Relaxed structures from a DFT study of Al on Si's site next to Si on N's site in Si3N4 (P63/m)

They can include metastable forms, forms that only their symmetry keeps from distorting, and reference structures, such as a clean host or a free molecule. Many lattices were held, and may come from another functional. Learned potentials proposed many of the starting structures, and made any amorphous part.

A supercell with the defect (1 Al, 47 N and 36 Si atoms, charge +2), relaxed in r2SCAN:
84
Lattice="3.8027 -6.5865 -5.8122 3.8027 6.5865 -5.8122 7.6055 0 5.8122" pbc="T T T"
N 6.593 2.143 -9.431
N 8.573 -2.154 -8.004
Si 5.366 -1.521 -7.977
Si 9.942 -1.149 -7.961
N 8.99 1.908 -8.012
Si 7.395 2.64 -7.977
Si 7.798 -2.636 -6.522
N 6.204 -1.991 -6.523
N 10.016 -0.21 -6.538
Si 5.145 1.118 -6.54
Si 9.821 1.527 -6.531
N 6.57 2.109 -6.548
N 11.4 -2.173 -5.158
Al 5.122 6.218 -5.171
N 5.118 -4.894 -5.085
Si 3.566 -3.949 -5.075
N 3.831 -2.254 -5.051
N 8.606 -2.135 -5.081
Si 5.392 -1.531 -5.064
Si 12.986 -1.52 -5.1
Si 10.021 -1.148 -5.072
N 5.16 0.174 -5.084
N 12.855 0.205 -5.1
N 8.958 1.988 -5.09
Si 7.304 2.553 -5.069
N 4.629 4.483 -5.085
Si 7.362 4.795 -4.387
N 7.636 -4.36 -3.654
N 6.279 6.291 -3.674
Si 6.106 -5.063 -3.602
N 10.413 -4.308 -3.622
Si 7.816 -2.631 -3.622
N 6.211 -1.988 -3.604
N 13.774 -1.982 -3.623
N 2.407 -0.246 -3.629
N 10.003 -0.197 -3.633
Si 5.121 1.094 -3.62
Si 12.785 1.133 -3.629
Si 9.827 1.524 -3.642
N 6.571 2.018 -3.605
N 3.776 2.171 -3.632
N 11.417 2.184 -3.647
Si 3.929 3.882 -3.634
N 7.6 4.406 -2.528
Si 11.21 -3.87 -2.17
N 8.626 -2.17 -2.176
Si 2.439 -1.185 -2.151
Si 10.018 -1.142 -2.174
N 12.803 0.192 -2.182
N 8.997 1.976 -2.189
Si 7.409 2.605 -2.232
Si 9.274 5.126 -2.23
N 3.824 -2.234 -2.063
N 11.391 -2.171 -2.15
Si 5.397 -1.519 -2.133
N 5.169 0.196 -2.143
N 2.374 -0.156 -0.803
Si 5.228 1.236 -0.76
Si 2.276 1.545 -0.828
N 6.596 2.296 -0.778
N 9.985 4.603 -0.768
Si 8.988 -5.425 -0.736
N 7.604 -4.393 -0.737
N 10.405 -4.43 -0.732
Si 7.844 -2.68 -0.719
N 6.276 -1.929 -0.698
N 9.998 -0.22 -0.715
Si 9.803 1.494 -0.724
N 3.824 2.24 -0.721
N 11.387 2.17 -0.722
Si 11.578 3.869 -0.745
N 8.681 -2.227 0.722
Si 10.058 -1.184 0.729
N 5.458 0.401 0.703
N 8.958 1.948 0.714
Si 7.407 2.701 0.71
Si 5.643 -1.285 0.764
Si 7.903 -2.705 2.189
N 6.388 -1.887 2.196
Si 5.258 1.248 2.175
Si 9.789 1.481 2.16
N 5.214 0.24 3.598
N 8.985 2.019 3.603
N 8.67 -2.239 3.664

A supercell with the defect (1 Al, 47 N and 36 Si atoms, charge +2), relaxed in HSE06:
84
Lattice="3.8027 -6.5865 -5.8122 3.8027 6.5865 -5.8122 7.6055 0 5.8122" pbc="T T T"
N 6.591 2.145 -9.432
N 8.573 -2.156 -8.004
Si 5.367 -1.521 -7.977
Si 9.942 -1.15 -7.96
N 8.989 1.905 -8.013
Si 7.394 2.641 -7.978
Si 7.799 -2.637 -6.523
N 6.205 -1.99 -6.524
N 10.013 -0.21 -6.539
Si 5.144 1.119 -6.54
Si 9.818 1.528 -6.53
N 6.566 2.116 -6.547
N 11.401 -2.173 -5.162
Al 5.125 6.213 -5.176
N 5.116 -4.902 -5.085
Si 3.564 -3.951 -5.076
N 3.833 -2.256 -5.052
N 8.608 -2.138 -5.08
Si 5.393 -1.532 -5.065
Si 12.986 -1.52 -5.101
Si 10.022 -1.148 -5.073
N 5.162 0.174 -5.083
N 12.853 0.206 -5.1
N 8.955 1.991 -5.089
Si 7.3 2.557 -5.068
N 4.626 4.482 -5.086
Si 7.366 4.801 -4.374
N 7.636 -4.362 -3.654
N 6.284 6.285 -3.676
Si 6.106 -5.066 -3.603
N 10.414 -4.31 -3.622
Si 7.817 -2.633 -3.622
N 6.212 -1.988 -3.605
N 13.775 -1.98 -3.623
N 2.409 -0.246 -3.631
N 10.003 -0.196 -3.635
Si 5.118 1.094 -3.619
Si 12.782 1.133 -3.629
Si 9.826 1.525 -3.643
N 6.565 2.026 -3.605
N 3.774 2.171 -3.631
N 11.416 2.184 -3.648
Si 3.928 3.882 -3.634
N 7.6 4.407 -2.526
Si 11.208 -3.869 -2.17
N 8.627 -2.171 -2.176
Si 2.442 -1.185 -2.153
Si 10.018 -1.141 -2.175
N 12.803 0.193 -2.181
N 8.995 1.975 -2.189
Si 7.408 2.607 -2.232
Si 9.274 5.125 -2.231
N 3.825 -2.235 -2.063
N 11.391 -2.17 -2.15
Si 5.398 -1.52 -2.134
N 5.171 0.195 -2.142
N 2.379 -0.157 -0.804
Si 5.227 1.235 -0.76
Si 2.276 1.544 -0.828
N 6.596 2.294 -0.778
N 9.986 4.604 -0.769
Si 8.985 -5.425 -0.735
N 7.602 -4.393 -0.737
N 10.402 -4.429 -0.733
Si 7.845 -2.68 -0.719
N 6.276 -1.93 -0.697
N 9.999 -0.22 -0.716
Si 9.802 1.495 -0.724
N 3.824 2.239 -0.72
N 11.386 2.17 -0.723
Si 11.578 3.869 -0.745
N 8.681 -2.225 0.723
Si 10.061 -1.184 0.727
N 5.459 0.401 0.704
N 8.958 1.95 0.715
Si 7.405 2.701 0.709
Si 5.647 -1.285 0.766
Si 7.905 -2.706 2.19
N 6.388 -1.89 2.197
Si 5.257 1.247 2.175
Si 9.789 1.482 2.161
N 5.214 0.239 3.598
N 8.984 2.018 3.605
N 8.67 -2.236 3.665

A supercell with the defect (1 Al, 47 N and 36 Si atoms, charge +2), relaxed in PBEsol:
84
Lattice="3.8027 -6.5865 -5.8122 3.8027 6.5865 -5.8122 7.6055 0 5.8122" pbc="T T T"
N 6.186 -1.993 -9.437
N 6.579 2.142 -9.431
N 8.589 -2.152 -8.003
Si 5.379 -1.538 -7.977
Si 9.955 -1.134 -7.96
N 8.979 1.915 -8.013
Si 7.38 2.641 -7.977
Si 7.82 -2.641 -6.521
N 6.215 -2.011 -6.523
N 10.023 -0.192 -6.535
Si 5.138 1.105 -6.541
Si 9.814 1.546 -6.53
N 6.555 2.11 -6.55
N 11.405 -2.172 -5.163
Al 5.083 6.239 -5.168
N 5.104 -4.885 -5.086
Si 3.549 -3.945 -5.076
N 8.622 -2.129 -5.079
Si 5.404 -1.547 -5.065
Si 12.998 -1.535 -5.101
Si 10.034 -1.133 -5.071
N 5.16 0.159 -5.085
N 12.86 0.192 -5.101
N 8.947 2.011 -5.091
Si 7.287 2.577 -5.072
N 4.662 4.477 -5.083
N 3.835 -2.253 -5.048
Si 7.326 4.824 -4.419
N 7.641 -4.364 -3.659
N 6.275 6.306 -3.679
Si 6.1 -5.05 -3.603
N 10.4 -4.305 -3.62
Si 7.836 -2.636 -3.623
N 6.221 -2.008 -3.604
N 2.418 -0.236 -3.622
N 10.01 -0.179 -3.632
Si 5.116 1.081 -3.621
Si 12.776 1.12 -3.629
Si 9.819 1.545 -3.644
N 6.557 2.025 -3.609
N 3.778 2.167 -3.63
N 11.418 2.184 -3.649
Si 3.952 3.876 -3.63
N 7.596 4.413 -2.54
Si 11.197 -3.869 -2.168
N 8.643 -2.166 -2.176
Si 10.03 -1.127 -2.174
N 12.804 0.177 -2.183
N 8.989 1.994 -2.188
Si 7.395 2.623 -2.237
Si 9.27 5.105 -2.237
N 3.827 -2.237 -2.052
N 11.395 -2.17 -2.149
Si 5.407 -1.537 -2.134
Si 2.454 -1.174 -2.143
N 5.17 0.18 -2.144
N 2.389 -0.155 -0.778
Si 5.229 1.222 -0.762
Si 2.276 1.556 -0.821
N 6.582 2.306 -0.779
N 9.999 4.594 -0.77
Si 8.979 -5.44 -0.738
N 7.606 -4.393 -0.738
N 10.392 -4.435 -0.733
Si 7.863 -2.682 -0.719
N 6.285 -1.949 -0.7
N 10.005 -0.206 -0.713
Si 9.796 1.51 -0.724
N 3.832 2.235 -0.717
N 11.389 2.168 -0.722
Si 11.597 3.866 -0.746
N 8.7 -2.224 0.722
Si 10.073 -1.17 0.731
N 5.477 0.386 0.7
N 8.95 1.957 0.718
Si 7.392 2.702 0.71
Si 5.638 -1.31 0.761
Si 7.92 -2.707 2.189
N 6.39 -1.907 2.192
Si 5.254 1.231 2.173
Si 9.786 1.491 2.164
N 5.207 0.223 3.596
N 8.978 2.022 3.608
N 8.687 -2.235 3.664

A supercell with the defect (1 Al, 47 N and 36 Si atoms, charge +2), relaxed in RPBE:
84
Lattice="3.8027 -6.5865 -5.8122 3.8027 6.5865 -5.8122 7.6055 0 5.8122" pbc="T T T"
N 6.186 -1.99 -9.438
N 6.582 2.141 -9.431
N 8.584 -2.148 -8.004
Si 5.378 -1.535 -7.978
Si 9.953 -1.135 -7.961
N 8.978 1.91 -8.014
Si 7.383 2.64 -7.977
Si 7.817 -2.638 -6.522
N 6.214 -2.006 -6.523
N 10.02 -0.194 -6.536
Si 5.141 1.106 -6.541
Si 9.814 1.544 -6.53
N 6.56 2.107 -6.549
N 11.404 -2.171 -5.165
Al 5.081 6.239 -5.168
N 5.103 -4.886 -5.086
Si 3.55 -3.944 -5.075
N 8.616 -2.124 -5.08
Si 5.403 -1.544 -5.065
Si 12.997 -1.532 -5.102
Si 10.031 -1.134 -5.072
N 5.163 0.161 -5.086
N 12.865 0.195 -5.101
N 8.949 2.012 -5.091
Si 7.29 2.578 -5.072
N 4.666 4.475 -5.083
N 3.834 -2.253 -5.048
Si 7.326 4.819 -4.426
N 7.641 -4.363 -3.66
N 6.275 6.305 -3.679
Si 6.101 -5.052 -3.603
N 10.402 -4.305 -3.62
Si 7.832 -2.634 -3.623
N 6.219 -2.004 -3.604
N 2.413 -0.238 -3.621
N 10.005 -0.181 -3.633
Si 5.119 1.082 -3.622
Si 12.778 1.122 -3.629
Si 9.819 1.543 -3.644
N 6.564 2.018 -3.61
N 3.779 2.167 -3.63
N 11.418 2.184 -3.649
Si 3.95 3.877 -3.631
N 7.597 4.411 -2.538
Si 11.199 -3.869 -2.168
N 8.637 -2.162 -2.176
N 11.394 -2.17 -2.15
Si 10.027 -1.128 -2.174
N 12.809 0.18 -2.183
N 8.989 1.99 -2.187
Si 7.397 2.619 -2.238
Si 9.272 5.109 -2.237
Si 5.407 -1.534 -2.134
Si 2.452 -1.176 -2.142
N 5.174 0.182 -2.144
N 3.827 -2.237 -2.049
N 2.394 -0.16 -0.775
Si 5.231 1.223 -0.762
Si 2.277 1.551 -0.821
N 6.584 2.306 -0.78
N 9.999 4.596 -0.77
Si 8.981 -5.438 -0.738
N 7.606 -4.392 -0.739
N 10.395 -4.435 -0.733
Si 7.86 -2.68 -0.719
N 6.283 -1.947 -0.699
N 10 -0.208 -0.713
Si 9.796 1.507 -0.723
N 3.831 2.236 -0.716
N 11.389 2.167 -0.721
Si 11.596 3.866 -0.745
N 8.696 -2.222 0.722
Si 10.07 -1.171 0.731
N 5.482 0.387 0.701
N 8.948 1.951 0.718
Si 7.394 2.702 0.71
Si 5.634 -1.308 0.761
Si 7.918 -2.705 2.188
N 6.391 -1.901 2.192
Si 5.256 1.232 2.173
Si 9.786 1.488 2.164
N 5.212 0.226 3.597
N 8.977 2.015 3.609
N 8.683 -2.233 3.665
